Relaxed structures: Im-3m K(110) on Fd-3m MgSc2S4(110)

4 cells of K(110) on 1 of MgSc2S4(110), with [1-10] along [1-10]; the film is strained by +0.2% and +0.2% in the plane and −0.4% along its normal. The learned potential PET-MAD placed the film on the substrate, for up to three pairs of terminations. DFT then relaxed up to 6 Å on each side of the interface, with the rest of the substrate held and the rest of the film rigid, and the same atoms of each slab alone.

The interface (K16Mg10S40Sc20), relaxed in r2SCAN+rVV10:
86
Lattice="7.5195 0 0 0 10.6342 0 0 0 44.8" pbc="T T F"
S 3.776 6.367 7.156
S 3.757 1.553 7.493
Sc 3.76 4.106 7.676
Mg 3.76 7.926 8.987
S 1.801 9.395 9.232
S 5.714 9.401 9.237
Sc 2.06 1.17 9.335
Sc 5.458 1.175 9.335
S 1.918 3.827 9.289
S 5.599 3.829 9.294
Mg -0.001 5.178 9.56
S 0.001 1.29 10.887
Sc 0 9.346 10.999
S 3.757 1.477 11.107
Sc 3.76 4.069 11.186
S 3.759 6.582 11.209
S 7.518 6.778 11.246
Mg 3.76 0 12.997
Mg 0 2.659 12.997
S 1.991 4.066 12.997
S 5.529 4.066 12.997
Sc 1.88 6.646 12.997
Sc 5.64 6.646 12.997
S 1.769 9.226 12.997
S 5.751 9.226 12.997
S 3.76 6.568 14.766
S 0 6.725 14.766
Sc 3.76 3.988 14.877
Sc 0 9.305 14.877
S 0 1.251 14.988
S 3.76 1.408 14.988
Sc 1.88 1.329 16.756
Sc 5.64 1.329 16.756
S 1.991 3.909 16.756
S 5.529 3.909 16.756
Mg 0 5.317 16.756
Mg 3.76 7.976 16.756
S 1.769 9.383 16.756
S 5.751 9.383 16.756
S 0 1.251 18.525
S 3.76 1.408 18.525
Sc 3.76 3.988 18.636
Sc 0 9.305 18.636
S 3.76 6.568 18.747
S 0 6.725 18.747
Mg 0.007 2.545 20.409
Mg 3.758 0.016 20.514
Sc 1.882 6.753 20.503
Sc 5.634 6.76 20.5
S 1.877 4.133 20.611
S 5.649 4.135 20.621
S 1.734 9.315 20.561
S 5.783 9.317 20.573
S 3.759 6.654 22.265
S 7.512 6.848 22.3
S 3.775 1.546 22.445
Sc 3.752 4.091 22.401
Sc 0.005 9.454 22.5
S 7.491 1.448 22.606
Mg 7.458 4.422 22.613
Sc 1.999 1.444 24.217
S 1.794 4.063 24.226
Mg 3.8 8.047 24.23
Sc 5.493 1.43 24.273
S 5.654 4.081 24.294
S 1.852 9.544 24.341
S 5.784 9.505 24.482
K 0.301 6.831 25.301
Sc 3.688 4.389 25.746
S 3.695 1.839 26.171
S 3.489 6.753 26.372
K 7.401 3.446 26.896
K 0.254 10.037 26.88
K 4.087 9.651 27.132
K 3.093 2.329 29.42
K 2.465 6.984 29.422
K 6.112 5.497 30.324
K 6.703 0.003 30.786
K 6.235 2.646 34.01
K 2.475 5.304 34.01
K 6.235 7.963 34.01
K 2.475 10.621 34.01
K 2.476 2.644 37.74
K 6.236 5.303 37.74
K 2.476 7.962 37.74
K 6.236 10.62 37.74

The strained slab of Im-3m K(110) alone (K16), relaxed in r2SCAN+rVV10:
16
Lattice="7.5195 0 0 0 10.6342 0 0 0 25.6" pbc="T T F"
K 2.586 0.091 7.219
K 6.35 2.757 7.236
K 2.579 5.432 7.229
K 6.34 8.073 7.223
K 2.283 2.767 10.947
K 6.047 0.096 10.961
K 6.041 5.43 10.961
K 2.284 8.083 10.957
K 2.297 0.102 14.65
K 6.057 2.761 14.65
K 2.297 5.42 14.65
K 6.057 8.078 14.65
K 6.058 0.101 18.381
K 2.299 2.76 18.381
K 6.058 5.418 18.381
K 2.299 8.077 18.381
